Relaxed structures: I-4 Ni3P(100) on P-3m1 Co2AlSi2(11-20)

3 cells of Ni3P(100) on 4 of Co2AlSi2(11-20), with [010] along [0001]; the film is strained by +3.9% and +3.6% in the plane and −4.4% along its normal. The learned potential PET-MAD placed the film on the substrate, for up to three pairs of terminations. DFT then relaxed up to 6 Å on each side of the interface, with the rest of the substrate held and the rest of the film rigid, and the same atoms of each slab alone.

The interface (24 Al, 48 Co, 108 Ni, 36 P and 48 Si atoms), relaxed in r2SCAN+rVV10:
264
Lattice="9.161 0 0 0 13.4541 0 0 0 36" pbc="T T F"
Al 0.015 3.364 6.504
Al 4.595 3.364 6.504
Al 0.015 10.091 6.504
Al 4.595 10.091 6.504
Si 1.616 1.063 6.713
Co 3.881 1.107 6.699
Si 6.196 1.063 6.713
Co 8.461 1.107 6.699
Co 0.704 5.627 6.702
Co 5.284 5.627 6.702
Si 2.968 5.668 6.714
Si 7.549 5.668 6.714
Si 1.616 7.79 6.713
Co 3.881 7.834 6.699
Si 6.196 7.79 6.713
Co 8.461 7.834 6.699
Co 0.704 12.354 6.702
Si 2.968 12.395 6.714
Co 5.284 12.354 6.702
Si 7.549 12.395 6.714
Si 3.002 2.245 8.536
Si 7.583 2.245 8.536
Si 1.58 4.485 8.538
Si 6.16 4.485 8.538
Si 3.002 8.973 8.536
Si 7.583 8.973 8.536
Si 1.58 11.212 8.538
Si 6.16 11.212 8.538
Al 0 0.001 8.613
Al 4.58 0.001 8.613
Co 0.749 2.261 8.607
Co 5.329 2.261 8.607
Co 3.832 4.465 8.604
Co 8.413 4.465 8.604
Al 0 6.728 8.613
Al 4.58 6.728 8.613
Co 0.749 8.988 8.607
Co 5.329 8.988 8.607
Co 3.832 11.192 8.604
Co 8.413 11.192 8.604
Si 1.594 1.135 10.515
Co 3.837 1.12 10.537
Si 6.174 1.135 10.515
Co 8.418 1.12 10.537
Al -0.001 3.364 10.531
Al 4.58 3.364 10.531
Co 0.743 5.605 10.537
Si 2.987 5.593 10.516
Co 5.324 5.605 10.537
Si 7.568 5.593 10.516
Co 3.837 7.847 10.537
Co 8.418 7.847 10.537
Si 1.594 7.862 10.515
Si 6.174 7.862 10.515
Al -0.001 10.091 10.531
Al 4.58 10.091 10.531
Co 0.743 12.332 10.537
Si 2.987 12.32 10.516
Co 5.324 12.332 10.537
Si 7.568 12.32 10.516
Si 2.986 2.25 12.447
Si 7.566 2.251 12.431
Si 2.978 8.959 12.445
Si 6.168 11.191 12.426
Al 4.57 13.446 12.433
Co 0.735 2.223 12.47
Co 5.325 2.249 12.452
Si 1.595 4.493 12.466
Co 3.84 4.489 12.467
Si 6.182 4.51 12.462
Co 8.43 4.497 12.467
Al 4.587 6.733 12.466
Al 9.137 6.736 12.49
Co 0.725 8.973 12.522
Co 5.319 8.967 12.488
Si 7.565 8.956 12.505
Si 1.585 11.212 12.49
Co 3.815 11.207 12.48
Co 8.438 11.187 12.499
Al 9.158 13.436 12.47
Si 1.575 1.076 14.326
Si 6.151 1.087 14.3
Si 1.573 7.787 14.337
Si 7.557 12.283 14.276
Co 3.876 1.106 14.379
Co 8.36 1.089 14.431
Al 0.008 3.335 14.378
Al 4.679 3.359 14.382
Si 2.995 5.6 14.37
Si 7.575 5.614 14.395
Co 5.316 5.66 14.435
Si 6.169 7.856 14.449
Al 4.53 10.083 14.408
Co 5.325 12.326 14.373
Si 3.011 12.359 14.402
Co 0.726 5.616 14.474
Co 3.822 7.811 14.462
Al 0.022 10.088 14.524
Co 8.453 7.854 14.556
Co 0.698 12.394 14.555
Si 2.94 2.297 16.013
Si 7.45 2.358 16.125
Si 6.227 11.095 16.125
Si 1.641 4.431 16.17
Co 3.881 4.449 16.245
Si 6.211 4.599 16.232
Si 2.905 8.864 16.165
Si 1.694 11.324 16.235
Co 0.72 2.06 16.33
Co 8.39 4.39 16.276
Co 3.928 11.256 16.349
Al 4.819 0.001 16.4
Si 7.531 8.937 16.419
Co 5.251 8.983 16.368
Co 5.189 2.288 16.497
Co 8.442 11.169 16.526
Al 8.095 13.429 16.519
Al 9.039 6.732 16.575
Al 4.376 6.727 16.731
Co 0.733 9.13 16.671
Ni 0.88 13.02 17.672
Ni 2.963 0.941 17.858
Ni 2.746 10.033 18.029
Ni 0.698 4.083 18.127
Ni 6.48 7.645 18.099
Ni 6.455 12.236 18.052
Ni 6.911 3.173 18.172
P 4.246 3.493 18.201
Ni 2.321 7.696 18.176
Ni 5.517 5.207 18.254
Ni 2.878 5.269 18.319
P 0.862 1.866 18.442
P 0.659 10.862 18.354
Ni 7.944 5.518 18.476
P 4.57 8.814 18.508
Ni 8.005 9.757 18.615
Ni 8.072 0.922 18.672
P 0.811 6.314 18.822
P 4.444 13 18.762
Ni 4.843 1.757 19.312
Ni 2.452 12.051 19.263
Ni 2.496 2.956 19.413
Ni 4.681 10.863 19.388
Ni 4.425 6.873 19.454
Ni 8.59 12.151 19.625
Ni 8.523 7.658 19.714
Ni 8.756 3.066 19.934
P 6.698 6.444 20.032
Ni 1.324 9.629 19.995
Ni 1.467 0.663 20.083
P 6.845 10.941 20.124
P 6.892 1.994 20.177
Ni 1.449 5.001 20.296
Ni 6.097 8.826 20.294
Ni 6.194 13.265 20.298
Ni 6.238 4.248 20.405
Ni 3.597 8.77 20.749
Ni 3.795 4.425 20.862
Ni 3.788 13.248 20.916
P 3 6.495 21.027
P 2.996 10.898 21.034
P 3.118 1.88 21.124
Ni 8.394 5.269 21.203
Ni 8.398 9.684 21.236
Ni 8.446 0.697 21.253
Ni 1.079 7.488 21.445
Ni 1.075 11.982 21.501
Ni 1.236 2.974 21.679
Ni 5.253 6.296 21.738
Ni 5.273 1.829 21.768
Ni 5.235 10.775 21.794
Ni 7.442 7.486 22.015
Ni 7.487 11.958 22.009
Ni 7.488 2.99 22.102
P 5.338 4.069 22.445
P 5.321 8.548 22.423
P 5.377 13.014 22.448
Ni 1.892 0.679 22.501
Ni 1.857 9.691 22.469
Ni 1.918 5.272 22.562
P 9.1 1.809 22.993
Ni 3.399 2.983 22.973
P 9.1 6.293 22.993
Ni 3.399 7.468 22.973
P 9.1 10.778 22.993
Ni 3.399 11.953 22.973
Ni 6.932 0.759 23.41
Ni 6.932 5.244 23.41
Ni 6.932 9.729 23.41
Ni 0.034 4.052 23.643
Ni 0.034 8.537 23.643
Ni 0.034 13.022 23.643
Ni 4.149 0.786 23.91
Ni 4.149 5.271 23.91
Ni 4.149 9.756 23.91
Ni 5.987 2.937 24.194
Ni 5.987 7.422 24.194
Ni 5.987 11.906 24.194
P 2.274 4.2 24.426
P 2.274 8.685 24.426
P 2.274 13.17 24.426
Ni 1.572 2.04 24.594
Ni 1.572 6.524 24.594
Ni 1.572 11.009 24.594
Ni 8.275 2.087 25.034
Ni 8.275 6.572 25.034
Ni 8.275 11.056 25.034
P 7.559 4.21 25.23
P 7.559 8.695 25.23
P 7.559 13.18 25.23
Ni 3.923 2.937 25.466
Ni 3.923 7.422 25.466
Ni 3.923 11.907 25.466
Ni 5.656 0.775 25.77
Ni 5.656 5.26 25.77
Ni 5.656 9.744 25.77
Ni 0.665 4.109 26.004
Ni 0.665 8.594 26.004
Ni 0.665 13.079 26.004
Ni 3.003 0.713 26.261
Ni 3.003 5.197 26.261
Ni 3.003 9.682 26.261
Ni 6.424 2.939 26.649
Ni 6.424 7.424 26.649
Ni 6.424 11.909 26.649
P 0.656 1.864 26.668
P 0.656 6.349 26.668
P 0.656 10.834 26.668
Ni 7.89 0.818 27.099
Ni 7.89 5.302 27.099
Ni 7.89 9.787 27.099
P 4.567 4.035 27.259
P 4.567 8.52 27.259
P 4.567 13.004 27.259
Ni 2.399 2.873 27.44
Ni 2.399 7.358 27.44
Ni 2.399 11.843 27.44
Ni 4.675 1.847 28.122
Ni 8.571 3.129 28.083
Ni 4.675 6.332 28.122
Ni 8.571 7.614 28.083
Ni 4.675 10.816 28.122
Ni 8.571 12.099 28.083
Ni 1.385 0.647 28.308
Ni 1.385 5.132 28.308
Ni 1.385 9.617 28.308
Ni 6.205 4.25 28.723
Ni 6.205 8.735 28.723
Ni 6.205 13.219 28.723
P 6.814 1.998 28.767
P 6.814 6.483 28.767
P 6.814 10.967 28.767
Ni 3.538 4.178 29.155
Ni 3.538 8.663 29.155
Ni 3.538 13.148 29.155
Ni 8.495 0.847 29.405
P 2.892 1.814 29.437
Ni 8.495 5.332 29.405
P 2.892 6.298 29.437
Ni 8.495 9.816 29.405
P 2.892 10.783 29.437
Ni 1.19 3.039 29.561
Ni 1.19 7.524 29.561
Ni 1.19 12.009 29.561

The strained slab of I-4 Ni3P(100) alone (108 Ni and 36 P atoms), relaxed in r2SCAN+rVV10:
144
Lattice="9.161 0 0 0 13.4541 0 0 0 25.6" pbc="T T F"
Ni 0.71 3.932 6.923
Ni 0.71 8.417 6.923
Ni 0.71 12.902 6.924
P 0.745 1.728 7.211
P 0.745 6.213 7.212
P 0.745 10.698 7.212
Ni 2.847 0.587 7.276
Ni 2.847 5.071 7.275
Ni 2.847 9.555 7.275
Ni 6.638 3.159 7.5
Ni 6.638 7.643 7.5
Ni 6.638 12.127 7.5
P 4.585 3.916 7.747
P 4.585 8.401 7.747
P 4.586 12.886 7.747
Ni 8.081 0.716 7.947
Ni 8.08 5.201 7.947
Ni 8.08 9.686 7.947
Ni 2.429 2.858 8.235
Ni 2.43 7.342 8.234
Ni 2.431 11.827 8.234
Ni 4.677 1.746 8.476
Ni 4.677 6.229 8.476
Ni 4.677 10.713 8.476
Ni 8.761 2.979 8.816
Ni 8.761 7.464 8.816
Ni 8.76 11.948 8.816
Ni 1.346 0.667 9.128
Ni 1.345 5.152 9.128
Ni 1.345 9.637 9.128
P 6.865 1.928 9.261
P 6.865 6.412 9.261
P 6.865 10.896 9.261
Ni 6.143 4.33 9.508
Ni 6.142 8.814 9.508
Ni 6.143 13.301 9.508
Ni 3.701 4.229 9.896
Ni 3.701 8.713 9.895
Ni 3.701 13.198 9.896
P 3.035 1.89 10.09
P 3.035 6.374 10.09
P 3.035 10.859 10.09
Ni 8.457 0.622 10.387
Ni 8.457 5.107 10.387
Ni 8.457 9.592 10.386
Ni 1.168 2.994 10.633
Ni 1.168 7.478 10.633
Ni 1.168 11.963 10.633
Ni 5.24 1.794 10.888
Ni 5.24 6.279 10.887
Ni 5.239 10.763 10.887
Ni 7.493 2.942 11.118
Ni 7.493 7.427 11.118
Ni 7.492 11.911 11.118
P 5.316 4.028 11.541
P 5.316 8.513 11.541
P 5.316 12.997 11.54
Ni 1.899 0.707 11.572
Ni 1.899 5.192 11.572
Ni 1.899 9.677 11.572
P 9.103 1.776 12.073
Ni 3.402 2.951 12.053
P 9.103 6.261 12.073
Ni 3.402 7.436 12.053
P 9.103 10.746 12.073
Ni 3.402 11.921 12.053
Ni 6.935 0.727 12.49
Ni 6.935 5.212 12.49
Ni 6.935 9.697 12.49
Ni 0.037 4.02 12.723
Ni 0.037 8.505 12.723
Ni 0.037 12.989 12.723
Ni 4.152 0.754 12.989
Ni 4.152 5.239 12.989
Ni 4.152 9.723 12.989
Ni 5.989 2.905 13.274
Ni 5.989 7.389 13.274
Ni 5.989 11.874 13.274
P 2.277 4.168 13.506
P 2.277 8.653 13.506
P 2.277 13.137 13.506
Ni 1.575 2.007 13.674
Ni 1.575 6.492 13.674
Ni 1.575 10.977 13.674
Ni 8.278 2.055 14.114
Ni 8.278 6.539 14.114
Ni 8.278 11.024 14.114
P 7.562 4.178 14.31
P 7.562 8.663 14.31
P 7.562 13.148 14.31
Ni 3.926 2.905 14.546
Ni 3.926 7.39 14.546
Ni 3.926 11.874 14.546
Ni 5.658 0.743 14.85
Ni 5.658 5.227 14.85
Ni 5.658 9.712 14.85
Ni 0.667 4.077 15.084
Ni 0.667 8.562 15.084
Ni 0.667 13.046 15.084
Ni 3.006 0.68 15.341
Ni 3.006 5.165 15.341
Ni 3.006 9.65 15.341
P 0.659 1.832 15.748
Ni 6.426 2.907 15.729
P 0.659 6.317 15.748
Ni 6.426 7.392 15.729
P 0.659 10.801 15.748
Ni 6.426 11.876 15.729
Ni 7.893 0.785 16.179
Ni 7.893 5.27 16.179
Ni 7.893 9.755 16.179
P 4.57 4.003 16.339
P 4.57 8.487 16.339
P 4.57 12.972 16.339
Ni 2.402 2.841 16.52
Ni 2.402 7.326 16.52
Ni 2.402 11.811 16.52
Ni 4.678 1.815 17.202
Ni 8.574 3.097 17.163
Ni 4.678 6.299 17.202
Ni 8.574 7.582 17.163
Ni 4.678 10.784 17.202
Ni 8.574 12.066 17.163
Ni 1.388 0.615 17.388
Ni 1.388 5.1 17.388
Ni 1.388 9.584 17.388
P 6.817 1.966 17.847
Ni 6.208 4.218 17.803
P 6.817 6.45 17.847
Ni 6.208 8.702 17.803
P 6.817 10.935 17.847
Ni 6.208 13.187 17.803
Ni 3.541 4.146 18.235
Ni 3.541 8.63 18.235
Ni 3.541 13.115 18.235
Ni 8.498 0.815 18.485
P 2.895 1.782 18.517
Ni 8.498 5.299 18.485
P 2.895 6.266 18.517
Ni 8.498 9.784 18.485
P 2.895 10.751 18.517
Ni 1.193 3.007 18.641
Ni 1.193 7.492 18.641
Ni 1.193 11.976 18.641
